Relaxed surfaces of GaVO4 (C2221)

Miller indices refer to the conventional cell with roughly a = 7.5 Å, b = 7.5 Å, c = 7.3 Å. A slab's termination, or an adsorbate's site, needn't be the most stable one. Unless it was free, the lattice is the bulk crystal's, which may come from another functional.

A (110) slab (8 Ga, 32 O and 8 V atoms), relaxed in r2SCAN+U with the first 20 atoms held:
48
Lattice="5.4059 7.4526 0 -5.4059 7.4526 0 0 0 23.994" pbc="T T F"
V -1.667 7.453 9.077
V 3.739 7.453 9.077
O -3.299 7.015 9.319
O 2.107 7.015 9.319
O -0.686 6.119 9.472
O -0.686 13.571 9.472
Ga 1.042 5.589 9.707
Ga 1.042 13.042 9.707
O -1.274 8.787 10.058
O 4.132 8.787 10.058
O 1.274 5.06 11.436
O 1.274 12.513 11.436
Ga -1.042 1.863 11.788
Ga -1.042 9.316 11.788
O 0.686 2.392 12.023
O 0.686 9.845 12.023
O -2.107 3.289 12.175
O -2.107 10.741 12.175
V 1.667 3.726 12.417
V 1.667 11.179 12.417
O 1.276 5.032 6.187
O 1.277 12.486 6.188
O 0.867 2.318 6.663
O -1.926 3.476 6.68
O 0.867 9.771 6.662
O -1.926 10.928 6.678
Ga -0.854 2.112 6.904
Ga -0.854 9.564 6.904
V 1.773 3.8 7.045
V 1.773 11.253 7.045
O -1.426 7.957 7.442
O 3.98 7.957 7.441
O 1.513 4.142 8.735
O 1.513 11.594 8.736
O -1.515 7.868 12.759
O 3.889 7.869 12.76
O 1.428 4.232 14.053
O 1.429 11.684 14.054
V -1.764 7.529 14.451
V 3.642 7.527 14.452
Ga 0.864 5.84 14.594
Ga 0.866 13.293 14.593
O -0.857 6.048 14.832
O -3.469 7.203 14.83
O 1.938 7.201 14.832
O -0.857 13.498 14.828
O -1.263 8.763 15.304
O 4.145 8.759 15.307

A (110) slab with H2O added as an adsorbate (8 Ga, 2 H, 33 O and 8 V atoms), relaxed in r2SCAN+U with the first 14 atoms held:
51
Lattice="5.4059 7.4526 0 -5.4059 7.4526 0 0 0 23.994" pbc="T T F"
O 1.276 5.032 6.187
O 1.277 12.486 6.188
O 0.867 2.318 6.663
O -1.926 3.476 6.68
O 0.867 9.771 6.662
O -1.926 10.928 6.678
Ga -0.854 2.112 6.904
Ga -0.854 9.564 6.904
V 1.773 3.8 7.045
V 1.773 11.253 7.045
O -1.426 7.957 7.441
O 3.98 7.957 7.441
O 1.513 4.142 8.735
O 1.513 11.594 8.735
V -1.654 7.431 9.073
V 3.737 7.433 9.08
O -0.718 6.046 9.333
O -0.707 13.519 9.35
O 2.108 7.029 9.367
O -3.29 7.054 9.381
Ga 1.021 5.587 9.675
Ga 1.037 13.056 9.666
O -1.105 8.694 10.067
O 4.226 8.686 10.12
O 1.05 5.115 11.449
O 1.091 12.631 11.461
Ga -1.186 1.877 11.85
Ga -1.134 9.33 11.795
O -2.297 10.737 11.777
O -2.274 3.353 11.859
O 0.511 10.003 12.229
O 0.491 2.477 12.261
V 1.591 3.784 12.349
V 1.599 11.297 12.382
O -1.65 7.976 12.86
O 3.588 8.061 12.966
O 1.768 4.303 13.978
O 1.699 11.841 14.032
V -1.538 7.552 14.549
Ga -4.276 5.973 14.634
V 3.728 7.588 14.641
O -0.597 6.075 14.708
O -0.606 13.628 14.694
Ga 1.119 5.679 14.974
O -3.169 7.211 15.198
O 2.211 7.033 15.346
O -0.905 8.745 15.379
O 4.332 8.797 15.491
H 1.285 3.582 16.354
O 0.819 4.412 16.534
H -0.12 4.175 16.56

A (110) slab with H2O added as an adsorbate (8 Ga, 2 H, 33 O and 8 V atoms), relaxed in r2SCAN+U with the first 14 atoms held:
51
Lattice="5.4059 7.4526 0 -5.4059 7.4526 0 0 0 23.994" pbc="T T F"
O 1.276 5.032 6.187
O 1.277 12.486 6.188
O 0.867 2.318 6.663
O -1.926 3.476 6.68
O 0.867 9.771 6.662
O -1.926 10.928 6.678
Ga -0.854 2.112 6.904
Ga -0.854 9.564 6.904
V 1.773 3.8 7.045
V 1.773 11.253 7.045
O -1.426 7.957 7.441
O 3.98 7.957 7.441
O 1.513 4.142 8.735
O 1.513 11.594 8.735
V -1.652 7.435 9.074
V 3.74 7.432 9.08
O -0.713 6.054 9.34
O 2.112 7.027 9.369
O -3.287 7.057 9.385
O -0.703 13.519 9.35
Ga 1.024 5.587 9.677
Ga 1.041 13.057 9.665
O -1.103 8.706 10.059
O 4.23 8.686 10.117
O 1.055 5.112 11.451
O 1.092 12.63 11.461
Ga -1.184 1.88 11.845
O -2.268 3.358 11.847
Ga -1.126 9.334 11.789
O -2.291 10.739 11.783
O 0.52 10 12.23
O 0.495 2.473 12.255
V 1.594 3.779 12.351
V 1.606 11.297 12.378
O -1.649 7.973 12.843
O 3.582 8.069 12.963
O 1.764 4.294 13.982
O 1.717 11.839 14.027
V -1.532 7.557 14.533
Ga -4.263 5.971 14.626
V 3.739 7.581 14.631
O -0.589 6.083 14.696
O -0.593 13.622 14.658
Ga 1.124 5.68 14.97
O -3.161 7.215 15.188
O 2.229 7.021 15.344
O -0.894 8.754 15.354
O 4.355 8.778 15.488
H 1.185 3.545 16.271
O 0.808 4.403 16.522
H -0.145 4.247 16.598

A (110) slab with NH3 added as an adsorbate (8 Ga, 3 H, 1 N, 32 O and 8 V atoms), relaxed in r2SCAN+U with the first 14 atoms held:
52
Lattice="5.4059 7.4526 0 -5.4059 7.4526 0 0 0 23.994" pbc="T T F"
O 1.276 5.032 6.187
O 1.277 12.486 6.188
O 0.867 2.318 6.663
O -1.926 3.476 6.68
O 0.867 9.771 6.662
O -1.926 10.928 6.678
Ga -0.854 2.112 6.904
Ga -0.854 9.564 6.904
V 1.773 3.8 7.045
V 1.773 11.253 7.045
O -1.426 7.957 7.441
O 3.98 7.957 7.441
O 1.513 4.142 8.735
O 1.513 11.594 8.735
V -1.665 7.415 9.067
V 3.727 7.422 9.075
O -0.743 6.017 9.298
O -0.724 13.501 9.336
O 2.094 7.026 9.351
O -3.305 7.054 9.373
Ga 1 5.589 9.659
Ga 1.023 13.055 9.659
O -1.097 8.647 10.089
O 4.219 8.655 10.137
O 1.008 5.136 11.436
O 1.078 12.633 11.456
O -2.342 10.744 11.678
O -2.319 3.316 11.84
Ga -1.178 9.345 11.789
Ga -1.201 1.863 11.861
O 0.459 10.023 12.249
O 0.459 2.496 12.274
V 1.572 3.798 12.314
V 1.573 11.295 12.377
O -1.719 8.052 12.916
O 3.6 8.054 13.004
O 1.824 4.313 13.929
O 1.706 11.838 14.027
O -0.513 6.102 14.594
V -1.486 7.554 14.571
Ga -4.212 5.972 14.664
V 3.763 7.597 14.68
O -0.536 13.665 14.744
Ga 1.168 5.64 14.994
O -3.071 7.141 15.301
O 2.27 6.996 15.396
O -0.82 8.706 15.44
O 4.342 8.828 15.522
H 0.229 3.662 16.287
N 0.911 4.371 16.565
H 1.778 3.879 16.762
H 0.583 4.805 17.421

A (110) slab (8 Ga, 32 O and 8 V atoms), relaxed in r2SCAN+U with the first 14 atoms held:
48
Lattice="5.4059 7.4526 0 -5.4059 7.4526 0 0 0 23.994" pbc="T T F"
O 1.276 5.032 6.187
O 1.277 12.486 6.188
O 0.867 2.318 6.663
O -1.926 3.476 6.68
O 0.867 9.771 6.662
O -1.926 10.928 6.678
Ga -0.854 2.112 6.904
Ga -0.854 9.564 6.904
V 1.773 3.8 7.045
V 1.773 11.253 7.045
O -1.426 7.957 7.441
O 3.98 7.957 7.441
O 1.513 4.142 8.735
O 1.513 11.594 8.735
V -1.641 7.455 9.084
V 3.764 7.454 9.084
O -0.671 6.101 9.382
O -3.263 7.041 9.401
O 2.142 7.04 9.4
O -0.669 13.555 9.385
Ga 1.059 5.593 9.692
Ga 1.061 13.046 9.692
O -1.139 8.761 10.049
O 4.262 8.762 10.049
O 1.111 5.126 11.474
O 1.12 12.576 11.474
Ga -1.118 1.879 11.801
Ga -1.12 9.339 11.798
O -2.223 3.331 11.911
O -2.223 10.794 11.892
O 0.568 2.47 12.196
O 0.563 9.927 12.207
V 1.625 3.788 12.386
V 1.625 11.242 12.396
O -1.708 7.973 12.81
O 3.715 7.958 12.811
O 1.676 4.303 14.041
O 1.671 11.766 14.047
V -1.622 7.554 14.503
V 3.78 7.557 14.509
Ga 1.088 5.88 14.642
O -0.652 6.076 14.636
Ga 1.089 13.341 14.66
O -0.65 13.538 14.673
O 2.165 7.167 15.142
O -3.23 7.168 15.157
O -0.972 8.742 15.317
O 4.406 8.761 15.318
